Relaxed structures from a DFT study of Mn on Co's site at the basal ⟨a⟩ edge dislocation in Co (P63/mmc)

They can include metastable forms and reference structures, such as a clean host or a free molecule. Learned potentials proposed many of the starting structures, and made any amorphous part.

The defect in the dipole's cell (Co743Mn, net moment 1228.2 μB), relaxed in RPBE with the first 506 atoms held:
744
Lattice="39.1538 0 0 0.0682 24.4975 2.1788 0 0 8.7151" pbc="T T T"
Co 9.427 5.296 0.511
Co 12.111 5.293 0.528
Co 4.012 5.225 0.642
Co 6.728 5.303 0.561
Co 14.832 5.261 0.603
Co 38.115 0.956 0.746
Co 1.569 1.085 0.725
Co 17.309 1.12 0.718
Co 4.181 1.202 0.7
Co 14.694 1.227 0.691
Co 6.795 1.272 0.68
Co 9.428 1.291 0.673
Co 12.07 1.279 0.676
Co 25.227 4.828 0.71
Co 27.77 4.785 0.712
Co 30.311 4.782 0.713
Co 32.853 4.818 0.712
Co 22.678 4.904 0.705
Co 35.397 4.888 0.71
Co 20.113 5.01 0.694
Co 37.952 4.985 0.704
Co 1.378 5.101 0.686
Co 17.511 5.135 0.667
Co 35.516 0.841 0.763
Co 5.88 9.446 0.857
Co 10.704 9.447 0.927
Co 8.297 9.457 0.914
Co 13.114 9.45 0.887
Co 8.098 3.301 1.234
Co 10.758 3.294 1.22
Co 2.815 3.167 1.345
Co 16.056 3.208 1.316
Co 5.452 3.277 1.287
Co 13.414 3.287 1.257
Co 34.178 2.823 1.438
Co 36.756 2.914 1.421
Co 0.197 3.033 1.391
Co 18.688 3.068 1.37
Co 26.546 6.84 1.409
Co 29.05 6.818 1.407
Co 31.555 6.834 1.409
Co 24.046 6.899 1.417
Co 34.058 6.886 1.416
Co 21.556 6.989 1.432
Co 36.555 6.968 1.428
Co 39.034 7.077 1.449
Co 33.972 10.98 1.388
Co 36.426 11.074 1.426
Co 36.335 15.195 1.408
Co 19.091 7.109 1.463
Co 2.326 7.209 1.496
Co 16.668 7.256 1.538
Co 19.27 11.233 1.478
Co 38.873 11.199 1.466
Co 2.159 11.333 1.507
Co 16.831 11.371 1.524
Co 38.774 15.333 1.453
Co 2.073 15.455 1.482
Co 4.541 15.55 1.504
Co 16.923 15.485 1.489
Co 7.018 15.61 1.521
Co 9.498 15.634 1.53
Co 11.977 15.621 1.527
Co 14.454 15.571 1.511
Co 4.726 7.351 1.606
Co 4.603 11.448 1.552
Co 7.053 11.51 1.598
Co 9.497 11.519 1.625
Co 11.937 11.513 1.614
Co 14.385 11.471 1.573
Co 7.105 7.394 1.748
Co 14.284 7.38 1.679
Co 9.499 7.357 1.81
Co 11.901 7.366 1.789
Co 8.084 5.301 2.708
Co 10.768 5.293 2.689
Co 13.466 5.29 2.739
Co 2.685 5.163 2.847
Co 16.184 5.202 2.819
Co 5.364 5.279 2.782
Co 24.104 8.946 2.848
Co 26.58 8.887 2.831
Co 29.059 8.865 2.824
Co 31.539 8.88 2.83
Co 34.017 8.931 2.846
Co 36.408 13.135 2.837
Co 36.248 17.255 2.838
Co 36.815 0.895 2.934
Co 0.264 1.021 2.915
Co 2.875 1.147 2.892
Co 5.487 1.244 2.867
Co 16.001 1.18 2.883
Co 8.109 1.286 2.854
Co 10.75 1.288 2.852
Co 13.384 1.26 2.861
Co 26.499 4.802 2.89
Co 29.041 4.779 2.891
Co 31.582 4.795 2.891
Co 34.124 4.849 2.89
Co 23.953 4.862 2.887
Co 36.673 4.933 2.886
Co 0.084 5.042 2.875
Co 21.398 4.954 2.88
Co 18.818 5.07 2.862
Co 21.639 9.041 2.872
Co 36.488 9.019 2.867
Co 38.945 9.135 2.894
Co 19.189 9.169 2.905
Co 2.234 9.27 2.934
Co 38.848 13.268 2.879
Co 2.138 13.397 2.919
Co 16.854 13.429 2.932
Co 38.682 17.392 2.898
Co 2 17.507 2.923
Co 4.494 17.596 2.936
Co 14.507 17.618 2.94
Co 6.996 17.656 2.944
Co 9.501 17.681 2.947
Co 12.005 17.668 2.946
Co 1.774 21.559 2.94
Co 4.356 21.657 2.92
Co 6.929 21.723 2.91
Co 12.077 21.736 2.91
Co 14.652 21.68 2.919
Co 9.502 21.751 2.907
Co 16.754 9.315 2.956
Co 4.665 9.403 2.997
Co 14.325 9.43 3.032
Co 4.591 13.5 2.958
Co 14.402 13.522 2.971
Co 7.047 13.562 2.987
Co 9.499 13.581 2.998
Co 11.949 13.57 2.994
Co 38.328 21.434 2.974
Co 9.501 9.449 3.107
Co 7.091 9.462 3.068
Co 11.908 9.45 3.091
Co 6.774 3.299 3.437
Co 9.428 3.297 3.399
Co 12.088 3.293 3.412
Co 1.503 3.099 3.549
Co 17.375 3.14 3.523
Co 4.133 3.23 3.496
Co 14.736 3.26 3.465
Co 32.892 2.789 3.622
Co 35.466 2.864 3.609
Co 19.995 3.001 3.57
Co 38.051 2.971 3.586
Co 27.798 6.824 3.586
Co 30.302 6.821 3.586
Co 22.799 6.94 3.602
Co 25.295 6.865 3.591
Co 32.807 6.855 3.591
Co 35.308 6.923 3.6
Co 20.319 7.046 3.622
Co 37.798 7.02 3.615
Co 1.109 7.141 3.646
Co 32.744 10.949 3.552
Co 35.2 11.022 3.585
Co 37.65 11.134 3.625
Co 37.553 15.265 3.612
Co 0.845 15.397 3.647
Co 3.142 19.59 3.646
Co 15.861 19.616 3.647
Co 5.689 19.667 3.643
Co 8.231 19.712 3.642
Co 10.772 19.718 3.642
Co 13.314 19.685 3.644
Co 36.955 23.383 3.635
Co 0.411 23.512 3.613
Co 3.012 23.633 3.595
Co 5.606 23.722 3.579
Co 13.402 23.739 3.573
Co 15.998 23.662 3.589
Co 8.2 23.768 3.565
Co 10.802 23.773 3.561
Co 17.873 7.18 3.671
Co 3.531 7.281 3.721
Co 0.939 11.266 3.665
Co 18.051 11.304 3.68
Co 3.38 11.396 3.708
Co 15.61 11.429 3.727
Co 3.305 15.506 3.672
Co 15.69 15.533 3.68
Co 5.779 15.585 3.692
Co 8.258 15.627 3.706
Co 10.738 15.632 3.709
Co 13.216 15.601 3.699
Co 37.147 19.369 3.677
Co 0.583 19.487 3.654
Co 15.473 7.331 3.782
Co 5.828 11.487 3.755
Co 8.277 11.519 3.794
Co 10.717 11.517 3.803
Co 13.16 11.499 3.775
Co 5.916 7.396 3.861
Co 13.095 7.382 3.925
Co 8.299 7.373 3.97
Co 10.701 7.354 3.988
Co 6.728 5.302 4.919
Co 9.427 5.296 4.868
Co 12.111 5.294 4.886
Co 14.694 1.227 5.049
Co 6.795 1.272 5.037
Co 9.428 1.291 5.031
Co 12.07 1.279 5.034
Co 1.378 5.101 5.043
Co 17.511 5.135 5.024
Co 4.011 5.226 4.999
Co 14.831 5.261 4.96
Co 25.342 8.911 5.017
Co 27.82 8.871 5.004
Co 30.299 8.868 5.004
Co 32.779 8.901 5.016
Co 22.87 8.989 5.038
Co 35.254 8.971 5.035
Co 35.186 13.076 4.993
Co 37.628 13.2 5.037
Co 35.516 0.841 5.121
Co 38.115 0.956 5.104
Co 1.569 1.085 5.083
Co 17.309 1.12 5.075
Co 4.181 1.202 5.058
Co 25.227 4.828 5.067
Co 27.77 4.785 5.07
Co 30.311 4.782 5.07
Co 32.853 4.818 5.07
Co 22.678 4.904 5.063
Co 35.397 4.888 5.068
Co 20.113 5.01 5.052
Co 37.952 4.985 5.061
Co 20.412 9.102 5.065
Co 37.719 9.074 5.058
Co 1.014 9.201 5.09
Co 17.97 9.241 5.106
Co 3.45 9.34 5.14
Co 0.915 13.334 5.078
Co 18.077 13.368 5.088
Co 3.363 13.453 5.117
Co 15.628 13.481 5.131
Co 37.459 17.326 5.054
Co 0.76 17.452 5.092
Co 3.245 17.555 5.109
Co 5.744 17.63 5.119
Co 13.257 17.647 5.123
Co 15.755 17.58 5.113
Co 8.248 17.673 5.125
Co 10.753 17.679 5.126
Co 0.477 21.499 5.134
Co 3.067 21.612 5.108
Co 15.941 21.639 5.106
Co 5.642 21.695 5.093
Co 8.215 21.742 5.087
Co 10.789 21.749 5.087
Co 13.364 21.713 5.092
Co 5.88 9.446 5.214
Co 15.539 9.382 5.171
Co 13.114 9.45 5.245
Co 5.819 13.536 5.153
Co 8.274 13.576 5.174
Co 10.724 13.579 5.176
Co 13.175 13.552 5.164
Co 37.018 21.367 5.176
Co 10.704 9.447 5.285
Co 8.297 9.457 5.272
Co 5.452 3.278 5.645
Co 8.099 3.301 5.591
Co 10.759 3.294 5.577
Co 13.414 3.287 5.615
Co 0.197 3.033 5.748
Co 18.688 3.068 5.727
Co 2.815 3.167 5.703
Co 16.056 3.208 5.674
Co 33.972 10.98 5.746
Co 6.902 23.75 5.75
Co 9.5 23.775 5.739
Co 12.103 23.761 5.744
Co 34.178 2.823 5.795
Co 36.756 2.914 5.778
Co 26.546 6.84 5.767
Co 29.05 6.818 5.765
Co 31.555 6.834 5.767
Co 24.046 6.899 5.774
Co 34.058 6.886 5.774
Co 21.556 6.989 5.789
Co 36.555 6.968 5.786
Co 19.091 7.109 5.82
Co 39.034 7.077 5.806
Co 36.426 11.074 5.784
Co 19.27 11.233 5.835
Co 38.873 11.199 5.823
Co 36.335 15.195 5.766
Co 38.774 15.333 5.81
Co 2.073 15.455 5.839
Co 16.923 15.485 5.847
Co 38.447 19.429 5.842
Co 1.865 19.542 5.828
Co 4.416 19.633 5.823
Co 6.96 19.694 5.821
Co 9.501 19.72 5.82
Co 12.043 19.706 5.822
Co 14.587 19.655 5.824
Co 35.649 23.324 5.827
Co 38.261 23.447 5.803
Co 1.712 23.575 5.783
Co 17.298 23.608 5.777
Co 4.309 23.683 5.766
Co 14.7 23.706 5.76
Co 2.326 7.209 5.854
Co 16.668 7.256 5.895
Co 2.159 11.333 5.865
Co 4.603 11.448 5.91
Co 16.831 11.371 5.882
Co 14.385 11.471 5.93
Co 4.541 15.55 5.861
Co 7.018 15.61 5.879
Co 9.498 15.634 5.888
Co 11.977 15.621 5.884
Co 14.454 15.571 5.869
Co 4.726 7.352 5.964
Co 14.284 7.38 6.036
Co 7.053 11.51 5.956
Co 9.497 11.519 5.982
Co 11.937 11.513 5.972
Co 7.105 7.393 6.106
Co 11.901 7.366 6.147
Co 9.498 7.357 6.167
Co 10.768 5.293 7.047
Co 5.364 5.28 7.14
Co 8.084 5.301 7.065
Co 13.467 5.29 7.097
Co 2.875 1.147 7.249
Co 5.487 1.244 7.225
Co 16.001 1.18 7.24
Co 8.109 1.286 7.211
Co 10.75 1.288 7.21
Co 13.385 1.26 7.218
Co 26.499 4.802 7.247
Co 29.041 4.779 7.249
Co 31.582 4.795 7.249
Co 34.124 4.849 7.248
Co 23.953 4.862 7.244
Co 36.673 4.933 7.244
Co 0.084 5.042 7.233
Co 21.398 4.954 7.237
Co 18.818 5.07 7.22
Co 2.685 5.163 7.205
Co 16.184 5.202 7.176
Co 24.104 8.946 7.205
Co 26.58 8.887 7.188
Co 29.059 8.865 7.181
Co 31.539 8.88 7.188
Co 34.017 8.931 7.204
Co 21.639 9.041 7.229
Co 36.488 9.019 7.225
Co 36.408 13.135 7.194
Co 38.848 13.268 7.237
Co 36.248 17.255 7.195
Co 36.815 0.895 7.292
Co 0.264 1.021 7.273
Co 38.945 9.135 7.252
Co 19.189 9.169 7.262
Co 2.234 9.27 7.291
Co 16.754 9.314 7.314
Co 2.138 13.397 7.276
Co 16.854 13.429 7.289
Co 4.591 13.5 7.315
Co 14.402 13.522 7.328
Co 7.047 13.562 7.345
Co 38.682 17.392 7.256
Co 2 17.507 7.28
Co 4.494 17.596 7.293
Co 14.507 17.618 7.297
Co 6.996 17.656 7.302
Co 9.501 17.681 7.305
Co 12.005 17.668 7.304
Co 38.328 21.434 7.332
Co 1.774 21.558 7.298
Co 4.356 21.658 7.278
Co 6.929 21.723 7.268
Co 12.077 21.736 7.267
Co 14.652 21.68 7.276
Co 9.502 21.751 7.265
Co 4.665 9.403 7.354
Co 14.325 9.43 7.389
Co 7.091 9.461 7.426
Co 11.908 9.45 7.449
Co 9.499 13.581 7.356
Co 11.949 13.57 7.351
Co 9.501 9.449 7.464
Co 6.773 3.299 7.794
Co 9.428 3.296 7.756
Co 12.088 3.293 7.769
Co 14.736 3.26 7.823
Co 19.995 3.001 7.927
Co 38.051 2.971 7.944
Co 1.503 3.099 7.906
Co 17.375 3.14 7.881
Co 4.133 3.23 7.853
Co 27.798 6.824 7.944
Co 30.302 6.821 7.944
Co 25.295 6.865 7.948
Co 32.807 6.855 7.948
Co 32.744 10.949 7.909
Co 35.2 11.022 7.943
Co 5.605 23.722 7.937
Co 13.402 23.739 7.93
Co 15.998 23.662 7.947
Co 8.2 23.768 7.922
Co 10.802 23.773 7.919
Co 32.892 2.789 7.979
Co 35.466 2.864 7.967
Co 22.799 6.94 7.959
Co 35.308 6.923 7.958
Co 20.319 7.046 7.98
Co 37.798 7.02 7.973
Co 1.109 7.141 8.003
Co 17.873 7.18 8.028
Co 37.65 11.134 7.982
Co 0.939 11.266 8.022
Co 18.051 11.304 8.037
Co 37.553 15.265 7.969
Co 0.845 15.397 8.005
Co 3.305 15.506 8.03
Co 15.69 15.532 8.037
Co 5.779 15.585 8.049
Co 37.147 19.368 8.035
Co 0.583 19.487 8.012
Co 3.142 19.59 8.003
Co 15.861 19.616 8.005
Co 5.689 19.667 8
Co 8.231 19.712 7.999
Co 10.772 19.718 8
Co 13.314 19.685 8.001
Co 36.955 23.383 7.993
Co 0.411 23.512 7.971
Co 3.012 23.633 7.953
Co 3.531 7.281 8.078
Co 15.473 7.33 8.139
Co 3.38 11.396 8.066
Co 15.61 11.429 8.085
Co 5.828 11.487 8.112
Co 13.16 11.5 8.132
Co 8.258 15.627 8.063
Co 10.738 15.632 8.067
Co 13.216 15.601 8.056
Co 5.916 7.397 8.218
Co 8.276 11.519 8.152
Co 10.717 11.517 8.16
Co 8.298 7.372 8.327
Co 10.701 7.354 8.346
Co 13.095 7.382 8.282
Co 35.186 13.076 9.35
Co 25.342 8.911 9.374
Co 27.82 8.871 9.362
Co 30.299 8.868 9.361
Co 32.779 8.901 9.373
Co 22.87 8.989 9.395
Co 35.254 8.971 9.392
Co 20.412 9.102 9.423
Co 37.719 9.074 9.416
Co 1.014 9.201 9.448
Co 37.628 13.2 9.395
Co 0.915 13.334 9.435
Co 18.077 13.368 9.446
Co 37.459 17.326 9.411
Co 0.76 17.452 9.449
Co 5.642 21.695 9.45
Co 8.215 21.742 9.444
Co 10.789 21.749 9.444
Co 13.364 21.713 9.449
Co 17.97 9.241 9.464
Co 3.45 9.34 9.498
Co 15.539 9.382 9.529
Co 3.363 13.453 9.475
Co 5.819 13.536 9.511
Co 15.628 13.481 9.489
Co 8.274 13.576 9.531
Co 10.724 13.579 9.534
Co 13.175 13.551 9.521
Co 3.245 17.555 9.466
Co 5.744 17.63 9.477
Co 13.257 17.647 9.48
Co 15.755 17.58 9.471
Co 8.248 17.673 9.482
Co 10.753 17.679 9.484
Co 37.018 21.367 9.533
Co 0.477 21.499 9.492
Co 3.066 21.612 9.465
Co 15.941 21.639 9.463
Co 1.712 23.575 10.14
Co 17.298 23.608 10.134
Co 4.309 23.683 10.124
Co 6.902 23.75 10.108
Co 14.7 23.706 10.117
Co 9.5 23.776 10.097
Co 12.103 23.761 10.102
Co 38.447 19.429 10.2
Co 1.865 19.542 10.185
Co 4.416 19.632 10.18
Co 6.96 19.694 10.178
Co 9.501 19.72 10.178
Co 12.043 19.706 10.179
Co 14.587 19.655 10.181
Co 35.649 23.324 10.184
Co 38.261 23.447 10.16
Co 19.923 0.988 0.741
Co 27.723 0.731 0.791
Co 30.326 0.726 0.792
Co 25.125 0.774 0.776
Co 32.923 0.763 0.779
Co 22.529 0.863 0.76
Co 24.248 15.095 1.348
Co 29.031 2.748 1.447
Co 23.88 2.838 1.431
Co 26.456 2.772 1.443
Co 31.605 2.765 1.446
Co 21.295 2.939 1.408
Co 26.615 10.935 1.365
Co 29.066 10.917 1.357
Co 31.517 10.929 1.363
Co 24.161 10.995 1.393
Co 21.711 11.1 1.434
Co 21.817 15.224 1.415
Co 19.378 15.364 1.459
Co 26.694 17.065 2.592
Co 31.478 17.112 2.583
Co 29.082 17.151 2.551
Co 29.072 12.978 2.73
Co 31.513 12.982 2.747
Co 33.857 17.121 2.711
Co 24.318 17.15 2.727
Co 24.178 13.043 2.795
Co 26.63 12.985 2.751
Co 33.963 13.03 2.791
Co 21.737 13.163 2.842
Co 21.916 17.284 2.846
Co 23.829 0.817 2.947
Co 21.227 0.922 2.93
Co 18.617 1.055 2.909
Co 19.299 13.301 2.887
Co 19.478 17.423 2.902
Co 17.002 17.534 2.927
Co 17.232 21.588 2.936
Co 26.424 0.748 2.964
Co 29.024 0.726 2.973
Co 31.626 0.74 2.966
Co 34.219 0.796 2.95
Co 22.449 21.33 3.014
Co 35.703 21.3 3.023
Co 19.828 21.467 2.967
Co 25.08 21.242 3.06
Co 27.767 21.222 3.107
Co 30.417 21.201 3.127
Co 33.064 21.208 3.081
Co 27.875 15.043 3.438
Co 30.279 15.046 3.434
Co 27.841 10.922 3.538
Co 30.291 10.919 3.537
Co 25.458 15.038 3.486
Co 32.692 15.041 3.482
Co 25.169 2.801 3.618
Co 27.743 2.755 3.625
Co 30.319 2.752 3.626
Co 22.589 2.885 3.6
Co 22.935 11.042 3.592
Co 25.388 10.96 3.556
Co 20.49 11.165 3.635
Co 35.12 15.127 3.555
Co 23.035 15.156 3.562
Co 20.6 15.296 3.618
Co 21.21 23.413 3.628
Co 18.599 23.546 3.607
Co 18.154 15.428 3.654
Co 34.494 19.245 3.731
Co 23.626 19.274 3.714
Co 20.999 19.398 3.673
Co 18.416 19.517 3.654
Co 26.447 23.229 3.674
Co 29.088 23.208 3.686
Co 31.725 23.22 3.678
Co 23.825 23.29 3.659
Co 34.343 23.275 3.66
Mn 26.377 19.199 3.805
Co 29.101 19.21 3.847
Co 31.773 19.194 3.811
Co 27.885 17.128 4.745
Co 30.285 17.134 4.733
Co 25.493 17.064 4.836
Co 32.669 17.099 4.817
Co 27.851 12.979 4.916
Co 30.291 12.977 4.913
Co 32.737 12.998 4.946
Co 25.405 13.006 4.952
Co 22.956 13.096 4.996
Co 20.517 13.231 5.044
Co 23.117 17.212 4.973
Co 35.049 17.182 4.961
Co 27.723 0.728 5.149
Co 25.126 0.773 5.134
Co 32.923 0.762 5.137
Co 22.528 0.864 5.117
Co 19.923 0.988 5.098
Co 20.701 17.356 5.059
Co 18.242 17.482 5.095
Co 18.528 21.531 5.129
Co 30.326 0.727 5.15
Co 34.384 21.243 5.231
Co 23.781 21.26 5.225
Co 21.139 21.398 5.168
Co 26.421 21.218 5.297
Co 29.083 21.206 5.31
Co 31.741 21.199 5.287
Co 26.669 15.042 5.641
Co 29.078 15.047 5.607
Co 31.484 15.038 5.632
Co 26.616 10.936 5.723
Co 29.066 10.917 5.714
Co 31.517 10.929 5.721
Co 24.242 15.083 5.705
Co 33.905 15.071 5.697
Co 29.031 2.747 5.805
Co 23.881 2.837 5.789
Co 26.456 2.772 5.801
Co 31.605 2.766 5.803
Co 21.295 2.94 5.765
Co 24.161 10.995 5.751
Co 21.711 11.1 5.792
Co 21.817 15.225 5.772
Co 19.378 15.365 5.817
Co 19.705 19.46 5.839
Co 17.137 19.569 5.828
Co 25.136 23.247 5.847
Co 33.036 23.24 5.849
Co 22.521 23.349 5.819
Co 19.904 23.48 5.795
Co 22.313 19.333 5.868
Co 35.832 19.305 5.877
Co 27.763 23.21 5.86
Co 30.408 23.211 5.86
Co 25.017 19.202 5.968
Co 27.756 19.209 6.037
Co 30.426 19.201 6.015
Co 33.13 19.204 5.953
Co 26.686 17.127 6.949
Co 29.084 17.137 6.906
Co 31.48 17.116 6.941
Co 26.628 12.987 7.11
Co 29.071 12.978 7.088
Co 31.512 12.982 7.105
Co 33.963 13.03 7.148
Co 24.306 17.125 7.083
Co 33.858 17.119 7.068
Co 24.18 13.045 7.155
Co 21.737 13.162 7.199
Co 19.298 13.301 7.245
Co 21.915 17.286 7.204
Co 26.423 0.748 7.322
Co 29.025 0.722 7.332
Co 31.626 0.739 7.323
Co 23.827 0.813 7.305
Co 34.22 0.796 7.307
Co 21.226 0.924 7.286
Co 18.616 1.056 7.266
Co 19.476 17.422 7.26
Co 17.001 17.534 7.284
Co 19.829 21.466 7.325
Co 17.232 21.588 7.294
Co 25.092 21.22 7.439
Co 33.064 21.207 7.44
Co 22.454 21.327 7.369
Co 35.703 21.299 7.381
Co 27.753 21.205 7.489
Co 30.412 21.2 7.482
Co 27.874 15.046 7.793
Co 30.279 15.045 7.793
Co 32.692 15.042 7.839
Co 25.46 15.056 7.846
Co 27.841 10.922 7.895
Co 30.29 10.92 7.895
Co 22.935 11.043 7.95
Co 25.388 10.96 7.913
Co 23.031 15.149 7.922
Co 35.12 15.126 7.913
Co 25.169 2.8 7.975
Co 27.743 2.755 7.982
Co 30.318 2.752 7.983
Co 22.589 2.885 7.958
Co 20.49 11.165 7.992
Co 20.6 15.296 7.975
Co 18.153 15.428 8.012
Co 21.004 19.398 8.029
Co 18.418 19.517 8.011
Co 26.445 23.225 8.037
Co 29.087 23.209 8.04
Co 31.725 23.218 8.035
Co 23.826 23.296 8.012
Co 34.343 23.275 8.018
Co 21.211 23.412 7.984
Co 18.6 23.546 7.964
Co 34.492 19.244 8.089
Co 23.642 19.262 8.075
Co 26.381 19.207 8.166
Co 29.083 19.2 8.203
Co 31.765 19.196 8.17
Co 27.881 17.131 9.091
Co 30.283 17.135 9.092
Co 25.501 17.118 9.188
Co 32.669 17.101 9.174
Co 25.402 13.007 9.309
Co 27.853 12.977 9.273
Co 30.291 12.978 9.271
Co 32.737 12.998 9.304
Co 23.117 17.207 9.333
Co 35.049 17.182 9.319
Co 22.957 13.099 9.357
Co 20.518 13.231 9.401
Co 20.701 17.357 9.417
Co 18.242 17.481 9.453
Co 21.135 21.4 9.524
Co 18.527 21.531 9.486
Co 26.422 21.199 9.649
Co 31.742 21.198 9.645
Co 34.385 21.243 9.588
Co 23.761 21.268 9.573
Co 29.089 21.201 9.664
Co 26.668 15.035 9.987
Co 31.485 15.037 9.989
Co 29.077 15.052 9.967
Co 33.905 15.072 10.054
Co 22.305 19.333 10.226
Co 35.832 19.305 10.235
Co 19.704 19.46 10.197
Co 17.136 19.569 10.186
Co 25.131 23.248 10.202
Co 27.766 23.208 10.216
Co 30.408 23.209 10.217
Co 33.036 23.24 10.207
Co 22.516 23.351 10.178
Co 19.903 23.48 10.152
Co 24.961 19.232 10.27
Co 33.131 19.205 10.31
Co 27.755 19.198 10.356
Co 30.423 19.199 10.375
